Na3LiS4 (C222)

Na3LiS4 was derived from LiO (Cmce; itself a constructed crystal) by replacing O by S, then replacing 75% of the Li by Na in an ordered pattern.

How was it computed?
VASP relaxed the cell in PBEsol, with PBE PAW potentials (Li_sv, Na_pv, S), a 520 eV cutoff, Gaussian smearing of 0.02 eV. That geometry also served for the hybrid HSE06 (VASP). A copy was also relaxed with the machine-learned potential MACE-MPA-0.

Computing times, on virtual CPUs of a shared Intel Xeon server
Method | k-points | One run
PBEsol (VASP) | 5×5×4 | not given
r2SCAN (GPAW) | 5×5×4 | 2.4 min on 2 CPUs
DD-r2SCANH (VASP) | 3×3×2 | not given
HSE06 (VASP) | 3×3×3 | not given
MACE-MPA-0 | n/a | under 1 s on 1 CPU
One run is the wall time to compute the 8-atom cell from scratch, at fixed geometry with those k-points, plus any analysis of its bands, orbitals and charges, which differs between methods. One run of DD-r2SCANH (VASP) leaves out the run for its permittivity. Semilocal runs correct the energies, forces and stresses of HSE06 (VASP) for a coarse k-mesh, and a single run's time leaves them out.

The formation energy's elemental references include the S8 molecule. The HSE06 k-mesh is coarse, which can put its gap about 0.05 eV off.

What does the calculation predict?
Method | Band gap (eV) | Formation energy (eV/atom) | Volume per atom (Å³) | Mean static permittivity
PBEsol | 1.51 | −0.789 | 26.07 | 5.6
HSE06 | 2.59 | n/a | n/a | n/a
MACE-MPA-0 | n/a | −0.824 | 26.57 | n/a

In PBEsol the gap is indirect; the valence edge is mainly S p; the conduction edge is mainly S p and S s. The hybrid DD-r2SCANH in the program VASP disagrees on the band gap, giving 3.71 eV.

What is known of its stability?
At 0 K, PBEsol finds almost no stiffness against one strain. Its PBEsol energy of mixing from LiS and NaS in the I4/mmm structure is +13 meV/atom.

Where are the atoms?
The crystal is orthorhombic (C222). Its primitive cell in JSON:
{"lattice_angstrom": [[3.4917, 0.0, -4.1472], [3.4917, 0.0, 4.1472], [0.0, -7.2018, 0.0]], "species": ["Na", "Na", "Na", "Li", "S", "S", "S", "S"], "fractional": [[0.0, 0.5, 0.75], [0.0, 0.5, 0.25], [0.5, 0.0, 0.75], [0.5, 0.0, 0.25], [0.3992, 0.6503, 0.0173], [0.8497, 0.1008, 0.4827], [0.6008, 0.3497, 0.0173], [0.1503, 0.8992, 0.4827]]}